Relaxed surfaces of BaGeTeO6 (P312)

Miller indices refer to the conventional cell with roughly a = 5.1 Å, c = 5.8 Å. A slab's termination, or an adsorbate's site, needn't be the most stable one. Unless it was free, the lattice is the bulk crystal's, which may come from another functional.

A (10-11) slab (3 Ba, 3 Ge, 18 O and 3 Te atoms), relaxed in r2SCAN with the first 9 atoms held:
27
Lattice="5.1097 0 0 2.5549 7.3334 0 0 0 25.0762" pbc="T T F"
O 4.53 0.516 11.429
O 6.112 5.102 11.462
Ge 2.555 6.105 11.936
O 3.528 4.496 12.263
Ba 2.555 1.993 12.524
O 4.107 6.833 12.772
Te 5.11 5.215 13.113
O 5.689 3.449 13.648
O 6.692 6.227 13.573
O 1.075 0.657 8.004
O 2.24 3.261 7.98
O 3.529 0.067 8.67
Ge 2.543 1.717 8.665
Ba 5.248 4.658 8.759
O 4.206 2.294 9.486
Te 5.143 0.613 9.585
O 3.129 6.136 10.109
O 1.604 1.57 10.251
O 3.659 2.299 14.916
O 4.578 5.166 15.023
Ge 5.162 3.406 15.453
O 1.013 1.766 15.691
Ba 2.48 6.644 15.975
O 1.616 4.038 16.393
Te 2.653 2.412 16.492
O 4.167 3.427 17.077
O 2.928 0.845 17.376

A (2-1-12) slab (6 Ba, 6 Ge, 36 O and 6 Te atoms), relaxed in r2SCAN:
54
Lattice="7.7657 0 0 0 8.8503 0 0 0 25.975" pbc="T T F"
O 1.597 4.479 7.704
O 3.739 1.904 7.959
O 4.002 6.669 8.068
O 1.019 7.004 8.248
O 0.825 1.881 8.271
Ba 5.974 4.593 8.295
Ge 2.547 5.897 8.535
Te 2.382 2.946 8.562
O 3.548 4.324 9.213
O 7.095 8.841 9.728
Ba 4.42 8.694 9.85
Ge 0.429 1.473 10.096
O 6.77 2.75 10.083
O 6.882 6.115 10.107
Te 0.576 7.392 10.073
O 2.127 6.233 10.298
O 1.709 0.065 10.373
O 1.904 2.655 10.36
O 5.399 4.509 11.741
O 0.139 1.634 11.961
O 5.044 1.735 12.039
Te 6.529 2.972 12.014
Ge 6.644 5.918 12.043
O 0.288 7.16 11.974
O 5.219 7.181 12.045
Ba 2.739 4.443 12.142
O 0.029 4.421 12.266
O 3.735 8.846 13.709
Ba 1.025 0.018 13.833
Ge 4.885 1.492 13.932
O 6.31 2.756 13.93
O 6.486 6.16 13.936
O 3.476 2.735 14.001
O 3.625 6.059 14.014
Te 5 7.397 13.961
O 6.13 0.084 14.234
O 2.055 4.491 15.602
O 1.86 7.08 15.615
O 1.637 1.808 15.677
O 4.647 1.69 15.868
Te 3.188 2.967 15.902
Ge 3.335 5.898 15.879
O 4.759 7.175 15.892
Ba 7.11 4.269 16.125
O 4.434 4.416 16.247
O 0.216 8.749 16.762
Ge 1.217 1.472 17.44
Te 1.382 7.371 17.413
Ba 5.555 0.168 17.68
O 2.745 2.578 17.727
O 2.939 6.306 17.704
O 7.527 2.244 17.907
O 0.024 6.329 18.016
O 2.167 0.054 18.271

A (11-22) slab (6 Ba, 6 Ge, 36 O and 6 Te atoms), relaxed in r2SCAN:
54
Lattice="7.7657 0 0 0 8.8503 0 0 0 27.7204" pbc="T T F"
O 2.256 4.45 8.114
O 0.416 2.374 8.697
O 0.346 6.432 8.83
Ba 6.198 4.648 9.196
Te 2.014 3.005 9.326
Ge 1.889 5.878 9.36
O 3.916 2.737 9.482
O 3.774 6.108 9.46
O 4.316 0.008 9.767
O 1.522 4.416 10.508
Ba 7.628 8.797 10.509
O 2.061 1.619 10.662
O 1.989 7.204 10.728
Ge 3.947 1.45 10.943
Te 3.894 7.383 10.938
O 5.76 7.005 11.292
O 5.769 1.762 11.359
O 5.978 4.429 11.75
O 3.653 0.019 12.122
O 3.737 2.68 12.407
O 3.76 6.145 12.433
Te 5.579 2.94 12.918
Ge 5.561 5.877 12.907
Ba 1.804 4.439 13.118
O 7.425 2.744 13.429
O 7.387 6.075 13.373
O 7.692 0 13.647
O 5.117 4.426 14.073
O 5.422 1.65 14.347
O 5.384 7.169 14.291
Ba 3.239 0.014 14.602
Ge 7.248 1.452 14.813
Te 7.23 7.366 14.802
O 1.283 1.719 15.288
O 1.307 7.105 15.313
O 1.39 4.444 15.599
O 6.831 0.004 15.971
O 7.049 2.58 16.429
O 7.04 6.187 16.362
Te 1.149 2.958 16.782
Ge 1.097 5.876 16.778
O 3.054 2.779 16.992
O 2.982 6.044 17.058
Ba 5.18 4.372 17.212
O 3.521 8.841 17.212
O 0.727 4.434 17.954
O 1.127 7.163 18.238
O 1.269 1.683 18.26
Ge 3.155 1.453 18.361
Te 3.029 7.43 18.394
Ba 6.611 0.223 18.524
O 4.697 2.006 18.891
O 4.627 6.799 19.024
O 2.787 0.025 19.606

A (0001) slab (6 Ba, 6 Ge, 36 O and 6 Te atoms), relaxed in r2SCAN:
54
Lattice="5.1097 0 0 0 8.8503 0 0 0 33.3433" pbc="T T F"
Ba 5.074 8.837 8.334
O 3.58 2.658 9.705
O 3.569 6.235 9.681
O 3.062 8.847 9.696
O 0.962 1.685 9.768
O 0.61 4.395 9.755
O 1.013 7.172 9.75
Te 2.564 1.51 10.848
Ge 5.093 2.982 10.798
Te 5.1 5.866 10.788
Ge 2.571 7.342 10.836
O 4.147 1.72 11.922
O 1.538 2.732 11.91
O 4.487 4.409 11.905
O 1.574 6.138 11.891
O 4.124 7.142 11.903
O 2.006 8.833 11.898
Ba 2.544 4.438 13.749
Ba 0.011 8.837 13.746
O 0.968 1.719 15.583
O 3.552 2.729 15.586
O 0.579 4.407 15.592
O 3.532 6.145 15.589
O 1.008 7.142 15.587
O 3.135 8.834 15.58
Te 2.552 1.475 16.665
Ge 5.105 2.95 16.671
Te 0.003 5.9 16.678
Ge 2.559 7.375 16.672
O 4.132 1.72 17.754
O 1.547 2.717 17.757
O 4.53 4.409 17.763
O 1.587 6.144 17.76
O 4.112 7.154 17.757
O 1.976 8.832 17.751
Ba 0.011 0.013 19.595
Ba 2.544 4.412 19.597
O 3.541 2.717 21.44
O 0.549 4.408 21.445
O 3.517 6.145 21.421
O 1.016 7.157 21.433
O 3.177 8.834 21.438
O 0.981 1.713 21.453
Ge 5.093 2.917 22.507
Te 5.101 5.935 22.495
Ge 2.572 7.407 22.545
Te 2.564 1.44 22.555
O 1.542 2.747 23.593
O 4.603 4.421 23.647
O 1.593 6.11 23.576
O 4.084 7.083 23.638
O 1.945 8.821 23.588
O 4.096 1.81 23.662
Ba 2.591 4.412 25.009
